Relaxed point defects in TeSr2Be2O3 (P-6)

Each is one defect in a periodic cell, named by the atoms that it adds and removes. Nearby atoms may have rearranged, and its site needn't be the most stable one. Unless it was free, the lattice is the bulk crystal's, which may come from another functional.

Be in place of one O atom (Be17O23Sr16Te8, charge +3, atomic moments summing to 0.4 μB), loosely relaxed in r2SCAN:
64
Lattice="-4.8575 -8.4134 0 -9.715 0 0 0 0 -15.0023" pbc="T T T"
O -5.579 -4.169 -14.976
Be -5.036 -2.745 -14.959
Be -2.462 -1.477 -14.975
O -5.657 -6.862 -14.907
Be -9.877 -3.148 -14.904
O -3.54 -2.549 -14.918
O -6.03 -1.492 -14.882
O -8.363 -2.978 -14.735
Be -7.475 -1.818 -14.323
Sr -7.289 -4.602 -13.169
Sr -4.708 -0.104 -13.181
Sr -2.726 -4.061 -13.075
Sr -0.161 -0.061 -13.13
Te -7.289 -1.553 -11.62
Te -9.85 -5.695 -11.411
Te -4.875 -5.707 -11.202
Te -2.436 -1.393 -11.186
Sr -7.362 -4.223 -9.29
Sr -4.9 0.001 -9.266
Sr -2.453 -4.226 -9.242
Sr -0.023 -0.023 -9.238
O -7.949 -8.407 -7.566
Be -7.311 -7.017 -7.551
Be -4.886 -5.606 -7.575
O -10.357 -4.186 -7.569
O -5.506 -4.197 -7.599
Be -12.155 -7.003 -7.537
O -5.787 -6.855 -7.523
O -10.635 -6.838 -7.54
O -8.203 -5.764 -7.531
O -3.358 -5.784 -7.508
Be -9.734 -5.588 -7.54
Be -9.737 -2.784 -7.497
Be -4.863 -2.805 -7.542
O -8.198 -2.646 -7.498
O -3.34 -2.648 -7.527
O -5.766 -1.559 -7.479
O -0.9 -1.528 -7.478
Be -7.292 -1.411 -7.513
Be -2.437 -1.394 -7.518
O -7.903 -0.002 -7.538
Sr -9.712 -8.354 -5.839
Sr -4.815 -8.303 -5.787
Sr -7.261 -4.254 -5.83
Sr -2.455 -4.207 -5.825
Te -2.248 -1.349 -3.925
Te -9.731 -5.231 -3.771
Te -4.941 -5.574 -3.67
Te -6.941 -0.904 -3.114
Sr -8.995 -7.916 -2.157
Sr -2.692 -3.899 -1.919
Sr -7.293 -4.038 -1.788
Sr -0.058 -0.062 -1.72
Be -6.558 -0.183 -0.601
O -10.666 -7.167 -0.269
O -8.144 -5.921 -0.274
Be -9.614 -5.858 -0.16
Be -11.634 -5.958 -0.093
O -3.322 -5.608 -0.063
Be -7.148 -7.056 -0.034
Be -4.849 -5.548 -0.025
O -10.579 -4.653 -0.016
O -10.702 -1.872 -0.027
O -2.908 -0.021 -0.021

Be in place of one O atom (Be17O23Sr16Te8, charge +1, atomic moments summing to 0.4 μB), loosely relaxed in r2SCAN:
64
Lattice="-4.8575 -8.4134 0 -9.715 0 0 0 0 -15.0023" pbc="T T T"
O -7.892 -8.396 -14.995
Be -7.292 -6.999 -14.996
Be -9.759 -5.586 -14.972
O -10.611 -6.852 -14.894
O -5.784 -6.824 -14.922
Be -9.77 -2.84 -14.881
O -8.257 -2.81 -14.632
Be -7.363 -1.634 -14.328
Sr -2.502 -4.283 -13.282
Sr -9.668 -8.362 -13.242
Sr -4.942 -8.41 -13.203
Sr -7.235 -4.503 -13.154
Te -7.19 -1.485 -11.543
Te -2.397 -1.428 -11.263
Te -4.789 -5.669 -11.203
Te -9.708 -5.629 -11.242
Sr -12.131 -4.199 -9.274
Sr -7.283 -4.219 -9.271
Sr -9.719 -0.018 -9.256
Sr -4.838 -0.004 -9.284
O -12.759 -8.397 -7.527
O -7.916 -8.39 -7.527
Be -12.13 -6.992 -7.52
Be -7.279 -6.994 -7.517
O -10.604 -6.846 -7.53
O -5.752 -6.849 -7.529
O -13.031 -5.755 -7.492
O -8.17 -5.746 -7.496
Be -9.707 -5.589 -7.513
Be -4.848 -5.598 -7.527
O -10.342 -4.185 -7.522
O -5.479 -4.19 -7.531
Be -9.715 -2.789 -7.506
Be -4.849 -2.792 -7.522
O -8.183 -2.631 -7.541
O -3.327 -2.63 -7.526
O -5.75 -1.547 -7.5
O -0.888 -1.539 -7.481
Be -7.279 -1.388 -7.518
Be -2.422 -1.383 -7.506
Sr -9.7 -8.369 -5.769
Sr -4.846 -8.357 -5.752
Sr -7.265 -4.176 -5.75
Sr -2.444 -4.17 -5.759
Te -9.706 -5.442 -3.827
Te -2.397 -1.343 -3.798
Te -4.911 -5.542 -3.739
Te -7.224 -1.313 -3.561
Sr -9.435 -8.037 -1.883
Sr -4.96 -8.317 -1.783
Sr -2.475 -4.166 -1.808
Sr -7.359 -4.114 -1.7
Be -6.992 -0.643 -1.062
Be -12.095 -7.046 -0.237
O -5.972 -1.541 -0.196
O -13.062 -5.848 -0.101
O -8.227 -5.793 -0.085
Be -4.929 -2.767 -0.085
Be -4.86 -5.596 -0.04
O -10.431 -4.211 -0.033
O -5.501 -4.182 -0.002
O -3.418 -2.591 -0.008
O -10.616 -1.562 0
Be -2.437 -1.403 0

Be in place of one O atom (Be17O23Sr16Te8, charge -1, atomic moments summing to 0.4 μB), loosely relaxed in r2SCAN:
64
Lattice="-4.8575 -8.4134 0 -9.715 0 0 0 0 -15.0023" pbc="T T T"
Be -9.675 -2.832 -14.985
Be -6.93 -1.754 -14.956
Be -7.216 -7.027 -14.892
O -5.687 -6.951 -14.934
O -10.514 -6.86 -14.87
Be -9.626 -5.602 -14.948
O -3.255 -2.7 -14.928
Be -2.378 -1.439 -14.912
O -2.998 -0.02 -14.89
Be -4.774 -2.921 -14.805
O -8.172 -2.699 -14.79
O -5.755 -2.07 -13.984
Sr -12.052 -4.398 -13.287
Sr -9.55 -0.111 -13.315
Sr -7.056 -4.127 -13.213
Sr -4.835 -0.036 -13.155
Te -2.358 -1.412 -11.279
Te -9.634 -5.579 -11.226
Te -4.782 -5.636 -11.239
Te -7.314 -1.3 -11.041
Sr -4.919 -8.374 -9.277
Sr -7.346 -4.155 -9.27
Sr -2.464 -4.154 -9.295
Sr -9.75 -8.365 -9.233
O -5.847 -6.78 -7.574
O -3.408 -2.595 -7.556
O -7.983 -8.35 -7.456
O -12.865 -8.348 -7.489
Be -12.229 -6.957 -7.523
Be -7.368 -6.945 -7.513
O -10.699 -6.804 -7.518
O -8.265 -5.709 -7.519
O -3.398 -5.704 -7.538
Be -9.795 -5.553 -7.519
Be -4.928 -5.543 -7.549
O -10.422 -4.146 -7.529
O -5.555 -4.136 -7.535
Be -9.785 -2.75 -7.522
Be -4.934 -2.737 -7.516
O -8.261 -2.602 -7.526
O -5.831 -1.494 -7.459
O -0.976 -1.513 -7.52
Be -2.505 -1.35 -7.503
Be -7.371 -1.339 -7.525
Sr -5.001 -8.323 -5.809
Sr -2.511 -4.165 -5.785
Sr -7.365 -4.138 -5.777
Sr -9.853 -8.333 -5.727
Te -7.536 -1.336 -3.881
Te -4.954 -5.545 -3.842
Te -9.739 -5.449 -3.836
Te -2.529 -1.399 -3.832
Sr -5.078 -8.355 -1.863
Sr -9.38 -8.062 -1.792
Sr -2.519 -4.236 -1.755
Sr -7.242 -4.068 -1.761
Be -7.099 -0.537 -1.62
Be -11.964 -7.103 -0.407
O -5.335 -4.322 -0.157
O -10.315 -4.226 -0.067
O -12.956 -5.95 -0.035
O -8.089 -5.772 -0.019
Be -4.761 -5.73 -0.046
O -10.555 -1.568 -0.032

Be in place of one O atom (Be17O23Sr16Te8, charge -3, atomic moments summing to 0.3 μB), loosely relaxed in r2SCAN:
64
Lattice="-4.8575 -8.4134 0 -9.715 0 0 0 0 -15.0023" pbc="T T T"
Be -9.586 -5.542 -14.952
Be -7.201 -7.01 -14.855
O -5.676 -6.938 -14.905
O -10.459 -6.783 -14.913
Be -4.782 -2.859 -14.886
Be -9.685 -2.77 -14.947
O -3.238 -2.69 -14.946
Be -7.009 -1.553 -14.89
Be -2.387 -1.403 -14.893
O -7.874 -8.403 -14.799
O -8.196 -2.624 -14.708
O -5.748 -2.06 -14.004
Sr -12.08 -4.455 -13.36
Sr -6.995 -4.071 -13.261
Sr -9.458 -0.092 -13.306
Sr -9.848 -8.403 -13.175
Te -9.693 -5.57 -11.202
Te -4.8 -5.646 -11.202
Te -2.419 -1.414 -11.221
Te -7.307 -1.362 -10.961
Sr -7.357 -4.202 -9.295
Sr -2.49 -4.145 -9.291
Sr -0.088 -0.007 -9.28
Sr -9.752 -8.376 -9.187
O -5.867 -6.803 -7.584
O -8.289 -5.747 -7.559
Be -4.94 -5.569 -7.564
O -5.561 -4.16 -7.577
O -8.276 -2.638 -7.589
O -12.89 -8.373 -7.51
Be -12.25 -6.986 -7.501
Be -7.389 -6.978 -7.505
O -10.721 -6.837 -7.45
O -3.409 -5.726 -7.533
Be -9.817 -5.586 -7.493
O -10.444 -4.178 -7.532
Be -9.796 -2.782 -7.522
Be -4.95 -2.757 -7.521
O -3.423 -2.62 -7.526
O -5.841 -1.516 -7.459
O -0.993 -1.545 -7.523
Be -7.388 -1.371 -7.521
Be -2.522 -1.373 -7.475
O -8.001 -8.378 -7.407
Sr -5.043 -8.359 -5.789
Sr -7.362 -4.181 -5.813
Sr -2.504 -4.161 -5.758
Sr -9.922 -8.402 -5.61
Te -7.628 -1.461 -4.077
Te -4.958 -5.553 -3.877
Te -9.715 -5.393 -3.895
Te -2.48 -1.396 -3.82
Sr -4.845 -8.341 -1.824
Sr -9.24 -7.889 -1.796
Sr -2.496 -4.308 -1.765
Be -6.926 -0.591 -1.812
Sr -7.221 -3.905 -1.744
Be -11.929 -7.244 -0.332
O -5.31 -4.305 -0.187
O -12.962 -5.978 -0.108
Be -4.757 -5.725 -0.073
O -10.299 -4.175 -0.066
O -8.049 -5.721 -0.008
O -10.562 -1.516 -0.008

Be in place of one Te atom (Be17O24Sr16Te7, charge +2), loosely relaxed in r2SCAN:
64
Lattice="-4.8575 -8.4134 0 -9.715 0 0 0 0 -15.0023" pbc="T T T"
O -13.057 -5.803 -14.958
O -8.193 -2.674 -14.992
O -5.76 -6.901 -14.916
Sr -9.72 -8.334 -13.378
Sr -12.091 -4.208 -13.36
Sr -9.705 -0.146 -13.379
Sr -7.324 -4.262 -13.334
Te -9.742 -5.609 -11.26
Be -4.831 -2.849 -11.259
Te -7.009 -1.526 -11.259
Te -2.624 -1.446 -11.26
Sr -7.325 -4.263 -9.171
Sr -12.093 -4.206 -9.154
Sr -9.72 -8.332 -9.124
Sr -9.706 -0.145 -9.124
O -5.762 -6.898 -7.606
O -13.057 -5.801 -7.562
Be -7.288 -7.052 -7.477
Be -12.159 -7.04 -7.464
O -8.19 -5.816 -7.46
Be -4.87 -5.639 -7.506
O -5.508 -4.24 -7.497
Be -4.866 -2.839 -7.477
O -8.195 -2.673 -7.523
O -10.625 -1.609 -7.487
O -5.749 -1.583 -7.472
Be -7.275 -1.434 -7.461
O -7.923 -0.03 -7.504
O -10.641 -6.876 -7.391
Be -9.719 -5.643 -7.375
O -10.339 -4.235 -7.416
Be -9.715 -2.846 -7.441
O -3.337 -2.702 -7.448
Be -2.449 -1.451 -7.42
O -3.052 -0.037 -7.449
Sr -12.162 -4.27 -5.698
Sr -7.3 -4.218 -5.706
Sr -4.854 -0.052 -5.677
Sr -0.022 -0.028 -5.711
Te -4.872 -5.658 -3.753
Te -9.685 -5.641 -3.754
Te -2.389 -1.46 -3.753
Te -7.303 -1.418 -3.75
Sr -12.162 -4.269 -1.819
Sr -7.299 -4.216 -1.818
Sr -4.854 -0.054 -1.848
Sr -0.02 -0.028 -1.817
Be -12.158 -7.041 -0.051
O -10.639 -6.878 -0.123
O -8.189 -5.817 -0.053
Be -9.719 -5.644 -0.137
O -10.337 -4.236 -0.096
Be -9.713 -2.846 -0.072
O -3.336 -2.702 -0.065
Be -2.447 -1.452 -0.093
Be -7.274 -1.435 -0.052
O -3.052 -0.038 -0.064
Be -7.287 -7.054 -0.037
Be -4.87 -5.64 -0.01
O -5.508 -4.241 -0.016
Be -4.865 -2.84 -0.036
O -10.622 -1.608 -0.027
O -5.748 -1.583 -0.041
O -7.923 -0.032 -0.01

Be in place of one Te atom (Be17O24Sr16Te7, charge +4), loosely relaxed in r2SCAN:
64
Lattice="-4.8575 -8.4134 0 -9.715 0 0 0 0 -15.0023" pbc="T T T"
O -3.356 -5.805 -14.955
Be -4.884 -5.636 -14.98
O -5.767 -6.905 -14.885
O -5.527 -4.243 -14.898
Sr -9.747 -8.25 -13.534
Sr -7.495 -4.316 -13.472
Sr -11.966 -4.232 -13.505
Sr -9.702 -0.184 -13.484
Te -9.79 -5.643 -11.258
Be -4.767 -2.074 -11.255
Te -6.942 -1.729 -11.258
Te -2.609 -1.596 -11.258
Sr -9.747 -8.252 -8.976
Sr -7.501 -4.316 -9.042
Sr -11.965 -4.226 -9.01
Sr -9.703 -0.186 -9.025
O -5.769 -6.904 -7.632
O -3.357 -5.805 -7.57
O -5.526 -4.242 -7.629
Be -4.884 -5.636 -7.544
Be -4.87 -2.848 -7.499
O -8.195 -2.654 -7.461
O -7.914 -0.032 -7.493
Be -7.282 -7.08 -7.42
Be -12.178 -7.035 -7.398
O -3.339 -2.731 -7.427
O -10.636 -1.63 -7.442
O -5.737 -1.581 -7.44
Be -2.462 -1.475 -7.358
Be -7.258 -1.43 -7.394
O -3.051 -0.059 -7.422
O -10.668 -6.857 -7.257
O -8.198 -5.86 -7.341
O -10.293 -4.239 -7.306
Be -9.705 -2.837 -7.324
Be -9.714 -5.658 -7.173
Sr -7.26 -4.204 -5.653
Sr -0.025 -0.021 -5.653
Sr -12.18 -4.282 -5.626
Sr -4.834 -0.084 -5.596
Te -4.875 -5.657 -3.753
Te -9.661 -5.631 -3.756
Te -2.365 -1.476 -3.753
Te -7.312 -1.409 -3.752
Sr -12.181 -4.284 -1.894
Sr -7.259 -4.206 -1.866
Sr -4.835 -0.082 -1.92
Sr -0.023 -0.018 -1.867
O -10.666 -6.857 -0.253
Be -9.713 -5.658 -0.338
O -8.197 -5.859 -0.17
O -10.291 -4.239 -0.208
Be -9.703 -2.837 -0.186
Be -2.461 -1.474 -0.153
Be -7.281 -7.08 -0.092
Be -12.176 -7.036 -0.117
O -3.338 -2.73 -0.085
O -10.635 -1.629 -0.069
O -5.736 -1.581 -0.072
Be -7.256 -1.429 -0.117
O -3.05 -0.059 -0.088
Be -4.869 -2.849 -0.017
O -8.194 -2.653 -0.05
O -7.913 -0.031 -0.019

Be in place of one Te atom (Be17O24Sr16Te7, charge -2, atomic moments summing to 0.5 μB), loosely relaxed in r2SCAN:
64
Lattice="-4.8575 -8.4134 0 -9.715 0 0 0 0 -15.0023" pbc="T T T"
O -7.922 -8.41 -14.964
O -10.616 -6.863 -14.967
O -8.194 -5.766 -14.989
Be -9.726 -5.596 -14.957
Be -4.86 -5.608 -14.983
O -10.369 -4.199 -14.99
Be -9.717 -2.804 -14.953
O -8.184 -2.674 -14.994
O -3.329 -2.641 -14.982
O -5.754 -1.552 -14.972
O -10.598 -1.542 -14.991
Be -7.295 -1.419 -14.963
Be -2.413 -1.4 -14.951
O -7.91 -0.004 -14.995
Sr -9.711 -8.411 -13.21
Sr -4.875 -8.248 -13.186
Sr -7.141 -4.268 -13.19
Sr -2.565 -4.3 -13.184
Te -9.689 -5.589 -11.261
Be -4.84 -5.605 -11.26
Te -7.294 -1.4 -11.256
Te -2.402 -1.412 -11.261
Sr -9.714 -8.411 -9.301
Sr -4.873 -8.249 -9.322
Sr -7.14 -4.269 -9.317
Sr -2.564 -4.303 -9.325
O -7.921 -8.409 -7.551
Be -9.726 -5.595 -7.559
Be -9.717 -2.804 -7.562
Be -7.295 -1.418 -7.552
Be -2.413 -1.4 -7.564
Be -12.144 -7.017 -7.504
Be -7.295 -7.007 -7.511
O -10.615 -6.862 -7.547
O -8.194 -5.765 -7.527
Be -4.859 -5.608 -7.531
O -10.367 -4.198 -7.524
Be -4.854 -2.797 -7.507
O -8.183 -2.673 -7.522
O -3.329 -2.641 -7.533
O -5.754 -1.553 -7.542
O -10.598 -1.542 -7.525
O -7.91 -0.004 -7.521
O -5.779 -6.852 -7.4
O -13.038 -5.783 -7.406
O -5.473 -4.189 -7.401
Sr -14.541 -8.412 -5.787
Sr -9.725 -8.407 -5.812
Sr -7.303 -4.227 -5.785
Sr -2.447 -4.177 -5.797
Te -9.727 -5.621 -3.752
Te -4.836 -5.608 -3.754
Te -7.24 -1.416 -3.754
Te -2.418 -1.369 -3.754
Sr -9.722 -8.408 -1.707
Sr -7.303 -4.226 -1.737
Sr -2.446 -4.174 -1.723
Sr -9.686 0 -1.735
O -5.78 -6.852 -0.114
O -13.038 -5.783 -0.107
O -5.474 -4.188 -0.112
Be -12.144 -7.016 -0.008
Be -7.295 -7.007 -0.003
Be -4.854 -2.797 -0.005

Be in place of one Te atom (Be17O24Sr16Te7, charge -4), relaxed in r2SCAN:
64
Lattice="-4.8575 -8.4134 0 -9.715 0 0 0 0 -15.0023" pbc="T T T"
Be -12.148 -7.019 -14.957
Be -7.29 -7.007 -14.963
O -8.2 -5.775 -14.986
Be -4.854 -2.8 -14.956
O -8.183 -2.672 -15.001
O -3.33 -2.635 -14.97
O -7.911 -0.007 -14.99
O -7.923 -8.411 -14.916
O -10.614 -6.865 -14.927
Be -9.728 -5.592 -14.915
Be -9.717 -2.806 -14.94
O -5.754 -1.55 -14.934
Be -7.298 -1.419 -14.92
Be -2.408 -1.401 -14.909
Sr -4.879 -8.177 -13.112
Sr -7.085 -4.29 -13.112
Sr -2.613 -4.338 -13.1
Sr -4.863 -0.001 -13.127
Be -4.875 -5.613 -11.256
Te -9.704 -5.506 -11.257
Te -2.306 -1.481 -11.256
Te -7.313 -1.405 -11.258
Sr -4.88 -8.175 -9.407
Sr -7.084 -4.291 -9.405
Sr -2.615 -4.338 -9.417
Sr -4.864 0.001 -9.389
O -7.924 -8.41 -7.6
Be -12.149 -7.018 -7.558
Be -7.291 -7.006 -7.553
O -10.615 -6.864 -7.588
Be -9.729 -5.591 -7.601
Be -9.718 -2.805 -7.576
Be -4.855 -2.799 -7.558
O -5.755 -1.549 -7.582
Be -7.299 -1.418 -7.596
Be -2.408 -1.4 -7.607
O -8.201 -5.774 -7.53
Be -4.861 -5.605 -7.502
O -10.369 -4.199 -7.515
O -8.184 -2.671 -7.515
O -3.331 -2.634 -7.545
O -10.599 -1.545 -7.507
O -7.912 -0.007 -7.526
O -13.041 -5.79 -7.382
O -5.469 -4.184 -7.361
O -5.785 -6.842 -7.346
Sr -9.713 -8.407 -5.866
Sr -7.312 -4.246 -5.814
Sr -2.456 -4.16 -5.827
Sr -9.666 -0.004 -5.803
Te -9.748 -5.636 -3.757
Te -4.829 -5.605 -3.757
Te -7.217 -1.429 -3.756
Te -2.434 -1.34 -3.755
Sr -7.31 -4.246 -1.698
Sr -2.456 -4.16 -1.685
Sr -9.665 -0.007 -1.704
Sr -9.71 -8.409 -1.647
O -5.784 -6.843 -0.167
O -5.468 -4.186 -0.152
O -13.04 -5.79 -0.13
Be -4.86 -5.606 -0.01
O -10.368 -4.2 0.002
O -10.598 -1.547 -0.006

Be in place of one Te atom (Be17O24Sr16Te7, charge +3, atomic moments summing to 0.3 μB), loosely relaxed in r2SCAN:
64
Lattice="-4.8575 -8.4134 0 -9.715 0 0 0 0 -15.0023" pbc="T T T"
Be -4.874 -5.639 -14.977
O -5.761 -6.903 -14.875
O -13.061 -5.802 -14.935
O -5.516 -4.242 -14.949
Sr -9.734 -8.301 -13.439
Sr -7.41 -4.277 -13.393
Sr -12.025 -4.21 -13.412
Sr -9.7 -0.182 -13.438
Te -9.759 -5.618 -11.257
Be -4.796 -2.533 -11.259
Te -6.961 -1.606 -11.258
Te -2.654 -1.499 -11.259
Sr -9.733 -8.301 -9.071
Sr -7.413 -4.278 -9.121
Sr -12.024 -4.207 -9.104
Sr -9.701 -0.182 -9.082
O -5.761 -6.904 -7.643
O -13.062 -5.802 -7.59
O -5.516 -4.242 -7.572
Be -7.283 -7.063 -7.467
Be -4.875 -5.639 -7.545
Be -4.868 -2.844 -7.488
O -8.197 -2.661 -7.498
O -10.632 -1.621 -7.467
O -5.745 -1.584 -7.455
O -7.924 -0.031 -7.501
Be -12.166 -7.038 -7.449
O -8.191 -5.832 -7.418
O -10.32 -4.239 -7.377
Be -9.711 -2.845 -7.388
O -3.338 -2.713 -7.44
Be -2.456 -1.459 -7.388
Be -7.267 -1.429 -7.427
O -3.05 -0.045 -7.437
O -10.651 -6.869 -7.342
Be -9.716 -5.651 -7.301
Sr -12.168 -4.282 -5.657
Sr -7.277 -4.212 -5.674
Sr -0.024 -0.022 -5.67
Sr -4.85 -0.061 -5.633
Te -4.875 -5.655 -3.756
Te -9.673 -5.633 -3.755
Te -2.376 -1.474 -3.756
Te -7.314 -1.412 -3.755
Sr -12.167 -4.281 -1.859
Sr -4.851 -0.061 -1.883
Sr -7.278 -4.211 -1.84
Sr -0.022 -0.023 -1.839
O -10.649 -6.87 -0.169
Be -9.715 -5.651 -0.21
Be -12.165 -7.038 -0.067
O -8.19 -5.832 -0.093
O -10.319 -4.239 -0.135
Be -9.711 -2.844 -0.123
O -3.338 -2.713 -0.073
O -5.744 -1.583 -0.056
Be -2.456 -1.459 -0.124
Be -7.266 -1.43 -0.085
O -3.05 -0.044 -0.074
Be -7.283 -7.063 -0.046
Be -4.868 -2.843 -0.026
O -8.196 -2.661 -0.013
O -10.631 -1.621 -0.046
O -7.922 -0.03 -0.012

Be in place of one Te atom (Be17O24Sr16Te7, charge +1, atomic moments summing to 0.4 μB), loosely relaxed in r2SCAN:
64
Lattice="-4.8575 -8.4134 0 -9.715 0 0 0 0 -15.0023" pbc="T T T"
O -5.754 -6.904 -14.913
O -13.047 -5.802 -14.945
Sr -9.69 -0.158 -13.36
Sr -7.252 -4.205 -13.325
Sr -2.429 -4.166 -13.311
Sr -4.851 -0.014 -13.349
Te -9.726 -5.608 -11.258
Be -4.855 -2.925 -11.259
Te -7.13 -1.455 -11.26
Te -2.508 -1.387 -11.26
Sr -7.253 -4.204 -9.188
Sr -2.429 -4.166 -9.197
Sr -4.852 -0.013 -9.163
Sr -9.692 -0.157 -9.147
O -5.756 -6.903 -7.603
O -13.048 -5.802 -7.573
Be -12.148 -7.043 -7.487
Be -7.287 -7.042 -7.502
O -8.18 -5.798 -7.494
Be -9.716 -5.645 -7.45
Be -4.863 -5.646 -7.495
Be -4.866 -2.844 -7.486
O -8.203 -2.673 -7.507
O -10.622 -1.608 -7.469
O -7.928 -0.028 -7.465
O -10.625 -6.89 -7.447
O -5.498 -4.251 -7.427
O -10.354 -4.241 -7.442
Be -9.723 -2.854 -7.448
O -3.336 -2.688 -7.427
O -5.763 -1.595 -7.449
Be -7.285 -1.432 -7.441
Be -2.444 -1.441 -7.413
O -3.051 -0.028 -7.441
Sr -12.171 -4.273 -5.71
Sr -7.311 -4.228 -5.716
Sr -4.864 -0.046 -5.707
Sr -0.029 -0.024 -5.71
Te -4.871 -5.666 -3.755
Te -9.707 -5.645 -3.755
Te -2.401 -1.463 -3.756
Te -7.312 -1.425 -3.754
Sr -12.171 -4.274 -1.811
Sr -7.31 -4.228 -1.801
Sr -4.863 -0.046 -1.81
Sr -0.028 -0.024 -1.811
O -10.625 -6.891 -0.066
Be -9.715 -5.645 -0.062
O -5.497 -4.251 -0.086
O -10.354 -4.242 -0.07
Be -9.722 -2.855 -0.065
O -3.334 -2.689 -0.086
O -5.762 -1.595 -0.065
Be -7.284 -1.432 -0.073
Be -2.443 -1.442 -0.101
O -3.05 -0.029 -0.073
Be -12.147 -7.043 -0.026
Be -7.286 -7.043 -0.012
O -8.179 -5.799 -0.02
Be -4.863 -5.647 -0.019
Be -4.865 -2.845 -0.027
O -8.202 -2.674 -0.007
O -10.621 -1.609 -0.044
O -7.928 -0.028 -0.049

Be in place of one Te atom (Be17O24Sr16Te7, charge -1, atomic moments summing to 0.8 μB), relaxed in r2SCAN:
64
Lattice="-4.8575 -8.4134 0 -9.715 0 0 0 0 -15.0023" pbc="T T T"
O -7.921 -8.409 -14.979
Be -7.294 -7.008 -15
O -10.617 -6.861 -14.982
O -8.19 -5.765 -14.991
Be -9.723 -5.6 -14.969
O -10.361 -4.199 -14.987
Be -9.718 -2.803 -14.961
O -8.187 -2.666 -14.988
O -3.33 -2.647 -14.989
O -5.755 -1.555 -14.984
O -10.603 -1.547 -14.985
Be -7.293 -1.412 -14.974
Be -2.42 -1.401 -14.966
O -7.914 0 -14.993
Sr -9.721 -8.41 -13.221
Sr -4.867 -8.309 -13.201
Sr -2.512 -4.26 -13.206
Sr -7.199 -4.244 -13.206
Te -9.694 -5.597 -11.259
Be -4.839 -5.608 -11.258
Te -7.28 -1.399 -11.256
Te -2.408 -1.407 -11.259
Sr -9.721 -8.409 -9.289
Sr -4.864 -8.309 -9.311
Sr -2.51 -4.261 -9.309
Sr -7.2 -4.243 -9.304
Be -9.717 -2.803 -7.555
O -7.919 -8.409 -7.536
Be -12.144 -7.015 -7.51
Be -7.293 -7.008 -7.515
O -10.617 -6.861 -7.533
O -5.769 -6.855 -7.456
O -13.041 -5.775 -7.457
O -8.189 -5.765 -7.525
Be -9.722 -5.6 -7.547
Be -4.859 -5.61 -7.485
O -10.36 -4.199 -7.529
O -5.478 -4.197 -7.456
Be -4.855 -2.799 -7.511
O -8.186 -2.666 -7.528
O -3.33 -2.647 -7.526
O -5.754 -1.555 -7.531
O -10.602 -1.547 -7.531
Be -7.293 -1.412 -7.542
Be -2.419 -1.401 -7.55
O -7.914 0 -7.522
Sr -9.725 -8.408 -5.79
Sr -7.307 -4.207 -5.781
Sr -2.428 -4.187 -5.783
Sr -9.7 -0.009 -5.781
Te -9.703 -5.616 -3.752
Te -4.834 -5.606 -3.755
Te -7.254 -1.404 -3.753
Te -2.414 -1.382 -3.753
Sr -9.723 -8.409 -1.73
Sr -7.308 -4.207 -1.736
Sr -2.429 -4.186 -1.732
Sr -9.702 -0.012 -1.737
O -5.771 -6.855 -0.058
O -13.042 -5.775 -0.055
O -5.479 -4.197 -0.057
Be -12.145 -7.015 -0.002
Be -4.86 -5.61 -0.027
Be -4.856 -2.799 -0.002

Be in place of one Te atom (Be17O24Sr16Te7, charge -3, atomic moments summing to 0.3 μB), loosely relaxed in r2SCAN:
64
Lattice="-4.8575 -8.4134 0 -9.715 0 0 0 0 -15.0023" pbc="T T T"
Be -12.145 -7.015 -14.992
Be -7.299 -7.013 -14.991
O -10.615 -6.864 -14.953
O -8.198 -5.772 -14.997
Be -4.863 -5.608 -14.991
O -10.368 -4.199 -14.99
Be -4.854 -2.802 -14.988
O -3.331 -2.641 -14.963
O -5.756 -1.555 -14.963
O -10.599 -1.541 -14.994
Be -7.298 -1.424 -14.954
O -7.902 -0.007 -14.999
Be -9.728 -5.595 -14.941
Be -9.721 -2.803 -14.943
Be -2.413 -1.401 -14.921
O -3.074 0.001 -14.942
Sr -7.105 -4.268 -13.162
Sr -4.891 -0.004 -13.171
Sr -4.84 -8.197 -13.142
Sr -2.597 -4.351 -13.131
Te -9.635 -5.565 -11.266
Be -4.77 -5.59 -11.259
Te -7.282 -1.423 -11.259
Te -2.378 -1.386 -11.259
Sr -4.842 -8.196 -9.366
Sr -2.596 -4.349 -9.38
Sr -7.108 -4.268 -9.347
Sr -4.891 -0.001 -9.335
O -7.932 -8.412 -7.573
O -10.616 -6.863 -7.563
Be -9.728 -5.594 -7.575
Be -9.722 -2.802 -7.572
O -3.331 -2.641 -7.551
O -5.758 -1.556 -7.552
Be -7.299 -1.423 -7.561
Be -2.414 -1.401 -7.593
Be -12.146 -7.014 -7.524
Be -7.3 -7.012 -7.524
O -8.198 -5.771 -7.519
Be -4.863 -5.608 -7.523
O -10.368 -4.198 -7.527
Be -4.855 -2.802 -7.525
O -8.187 -2.675 -7.515
O -10.6 -1.541 -7.521
O -7.903 -0.007 -7.516
O -5.786 -6.852 -7.397
O -13.044 -5.788 -7.383
O -5.473 -4.19 -7.367
Sr -9.719 -8.406 -5.844
Sr -7.317 -4.232 -5.801
Sr -2.457 -4.161 -5.825
Sr -9.688 0 -5.809
Te -9.738 -5.623 -3.751
Te -4.839 -5.609 -3.752
Te -7.237 -1.415 -3.754
Te -2.429 -1.35 -3.753
Sr -9.718 -8.406 -1.68
Sr -7.318 -4.232 -1.721
Sr -2.456 -4.161 -1.695
Sr -9.685 -0.002 -1.712
O -5.785 -6.852 -0.115
O -13.043 -5.789 -0.129
O -5.473 -4.19 -0.145
O -8.186 -2.676 0.001
